Relaxed surfaces of NdRhIn5 (P4/mmm)

Miller indices refer to the conventional cell with roughly a = 4.7 Å, c = 7.5 Å. A slab's termination, or an adsorbate's site, needn't be the most stable one. Unless it was free, the lattice is the bulk crystal's, which may come from another functional.

A (001) slab (5 In, 1 Nd and 1 Rh atoms), relaxed in RPBE with the first 4 atoms held:
7
Lattice="4.758 0 0 0 4.758 0 0 0 20.874" pbc="T T F"
In 2.379 2.379 6.482
Nd 0 0 6.644
In 2.379 0 8.865
In 0 2.379 8.865
Rh 0 0 10.353
In 2.379 0 11.893
In 0 2.379 11.893

A (001) slab with H added as an adsorbate (1 H, 10 In, 2 Nd and 2 Rh atoms), relaxed in RPBE with the first 6 atoms held:
15
Lattice="4.758 4.758 0 -4.758 4.758 0 0 0 20.874" pbc="T T F"
In 0 2.379 6.474
In -2.379 4.758 6.474
In 2.379 4.758 6.474
In 0 7.137 6.474
Rh 0 0 8.01
Rh 0 4.758 8.01
In 0.184 7.137 9.445
In -0.159 2.379 9.498
In 2.374 4.586 9.523
In -2.384 4.93 9.523
Nd -0.004 4.919 11.77
Nd -0.004 9.355 11.77
In -2.265 2.379 11.89
In 2.136 2.379 12.111
H -0.596 7.137 12.599

A (001) slab with H added as an adsorbate (1 H, 10 In, 2 Nd and 2 Rh atoms), relaxed in RPBE with the first 6 atoms held:
15
Lattice="4.758 4.758 0 -4.758 4.758 0 0 0 20.874" pbc="T T F"
In 0 2.379 6.474
In -2.379 4.758 6.474
In 2.379 4.758 6.474
In 0 7.137 6.474
Rh 0 0 8.01
Rh 0 4.758 8.01
In 0 2.379 9.462
In -2.379 4.758 9.528
In 2.379 4.758 9.528
In 0 7.137 9.518
Nd 0 0.205 11.827
Nd 0 4.553 11.827
In -2.199 7.137 11.924
In 2.199 7.137 11.924
H 0 2.379 12.739

A (001) slab with H added as an adsorbate (1 H, 10 In, 2 Nd and 2 Rh atoms), relaxed in RPBE with the first 6 atoms held:
15
Lattice="4.758 4.758 0 -4.758 4.758 0 0 0 20.874" pbc="T T F"
In 0 2.379 6.474
In -2.379 4.758 6.474
In 2.379 4.758 6.474
In 0 7.137 6.474
Rh 0 0 8.01
Rh 0 4.758 8.01
In -0.052 2.369 9.47
In -2.389 4.706 9.47
In 2.381 4.719 9.533
In -0.039 7.139 9.533
Nd -0.031 4.727 11.69
Nd 0.075 0.075 11.799
In 2.371 7.129 11.847
In 2.384 2.384 12.101
H 3.565 3.565 13.131

A (001) slab with H added as an adsorbate (1 H, 10 In, 2 Nd and 2 Rh atoms), relaxed in RPBE with the first 8 atoms held:
15
Lattice="4.758 4.758 0 -4.758 4.758 0 0 0 20.874" pbc="T T F"
In -2.379 2.379 6.482
In 2.379 2.379 6.482
Nd 0 0 6.644
Nd 0 4.758 6.644
In 0 2.379 8.865
In -2.379 4.758 8.865
In 2.379 4.758 8.865
In 0 7.137 8.865
Rh 0 0.018 10.374
Rh 0 4.74 10.374
In -2.379 4.758 11.846
In 2.379 4.758 11.846
In 0 7.137 11.861
In 0 2.379 12
H 0 2.379 13.763

A (001) slab with CH3 added as an adsorbate (1 C, 3 H, 10 In, 2 Nd and 2 Rh atoms), relaxed in RPBE with the first 8 atoms held:
18
Lattice="4.758 4.758 0 -4.758 4.758 0 0 0 20.874" pbc="T T F"
In -2.379 2.379 6.482
In 2.379 2.379 6.482
Nd 0 0 6.644
Nd 0 4.758 6.644
In 0 2.379 8.865
In -2.379 4.758 8.865
In 2.379 4.758 8.865
In 0 7.137 8.865
Rh -0.004 0.02 10.39
Rh 0.004 4.778 10.39
In -2.379 5.468 11.745
In -0.751 2.455 11.752
In 0.751 7.213 11.752
In 2.379 4.399 11.974
C 2.379 4.098 14.196
H 2.379 3.027 14.434
H 1.481 4.565 14.618
H 3.277 4.565 14.618

A (001) slab with CH3 added as an adsorbate (1 C, 3 H, 10 In, 2 Nd and 2 Rh atoms), relaxed in RPBE with the first 6 atoms held:
18
Lattice="4.758 4.758 0 -4.758 4.758 0 0 0 20.874" pbc="T T F"
In 0 2.379 6.474
In -2.379 4.758 6.474
In 2.379 4.758 6.474
In 0 7.137 6.474
Rh 0 0 8.01
Rh 0 4.758 8.01
In 0 2.329 9.54
In -2.427 4.756 9.54
In 2.426 4.757 9.54
In -0.001 7.183 9.54
Nd -0.002 4.753 11.709
In 2.375 2.377 11.815
In 2.381 7.134 11.816
Nd 0 9.507 12.26
C -0.003 9.455 14.706
H -3.875 5.21 15.123
H 3.863 5.199 15.121
H 0.003 8.422 15.098

A (001) slab (10 In, 2 Nd and 2 Rh atoms), relaxed in RPBE with the first 8 atoms held:
14
Lattice="4.758 4.758 0 -4.758 4.758 0 0 0 20.874" pbc="T T F"
In -2.379 2.379 6.482
In 2.379 2.379 6.482
Nd 0 0 6.644
Nd 0 4.758 6.644
In 0 2.379 8.865
In -2.379 4.758 8.865
In 2.379 4.758 8.865
In 0 7.137 8.865
Rh 0.001 0.004 10.393
Rh -0.001 4.762 10.393
In -0.794 2.387 11.778
In 2.379 3.981 11.778
In -2.379 5.566 11.775
In 0.794 7.145 11.778

A (001) slab (10 In, 2 Nd and 2 Rh atoms), relaxed in RPBE with the first 6 atoms held:
14
Lattice="4.758 4.758 0 -4.758 4.758 0 0 0 20.874" pbc="T T F"
In 0 2.379 6.474
In -2.379 4.758 6.474
In 2.379 4.758 6.474
In 0 7.137 6.474
Rh 0 0 8.01
Rh 0 4.758 8.01
In 0 2.378 9.491
In -2.38 4.757 9.49
In 2.38 4.757 9.49
In 0 7.138 9.49
Nd 0 0 11.712
Nd 0 4.757 11.707
In -2.379 2.378 11.889
In 2.379 2.378 11.889
